Crystal record: Ba4SrAu2S2O6 (C2/m)

This crystal was derived from Ba4SrAu2O8 (I4/mmm; itself a constructed crystal) by replacing 25% of the O by S in an ordered pattern.

Method
Structure relaxed by r2SCAN in our DFT code. Also run on that structure: G0W0@r2SCAN (VASP). Relaxed separately: PBEsol (our DFT code).

Computing times, on virtual CPUs of a shared AMD EPYC server
Method | k-points | One run
r2SCAN (our DFT code) | 5×5×5 | 3.1 min on 1 CPU
PBEsol (our DFT code) | 5×5×5 | 1.7 min on 1 CPU
HSE06 (our DFT code) | 3×3×3 | 1.8 min on 2 CPUs
G0W0@r2SCAN (VASP) | 2×2×2 | not given
One run is the wall time to compute the 15-atom cell from scratch, at fixed geometry with those k-points, plus any analysis of its bands, orbitals and charges, which differs between methods.

The cell's proportions changed by 30% as it relaxed. A machine-learned potential finds that this structure, once disturbed, distorts and gains at least 9 meV per atom. The G0W0@r2SCAN gap is rough, as its basis and k-mesh aren't fully converged. The formation energy's elemental references include the S8 molecule.

Structure
The crystal is monoclinic (C2/m). Its primitive cell in POSCAR format:
Ba4SrAu2S2O6
1.0
-4.3817 5.0639 4.1294
3.7872 -5.0639 3.4045
4.3817 5.0639 -4.1294
O S Sr Ba Au
6 2 1 4 2
Direct
0.5225 0.249 0.3232
0.4775 0.751 0.6768
0.9259 0.249 0.7265
0.0741 0.751 0.2735
0.2609 0.4837 0.2228
0.7391 0.5163 0.7772
0.2146 0.9636 0.7489
0.7854 0.0364 0.2511
0 0 0
0.3064 0.2772 0.5555
0.6936 0.7228 0.4445
0.2783 0.7228 0.0292
0.7217 0.2772 0.9708
0.7448 0.2735 0.5286
0.2552 0.7265 0.4714

Properties
Property | r2SCAN | G0W0@r2SCAN | PBEsol
Band gap (eV) | 1.47 | 2.69 | 1.12
Formation energy (eV/atom) | −1.913 | n/a | −1.779
Volume per atom (Å³) | 20.63 | n/a | 20.02
Harmonic-mean electron mass (m_e) | 0.567 | n/a | 0.551

In r2SCAN the valence edge is mainly O p; the conduction edge is mainly Au d and O p.

Stability
At 0 K, r2SCAN finds it unstable, with imaginary vibration at the zone centre (down to 50i cm⁻¹).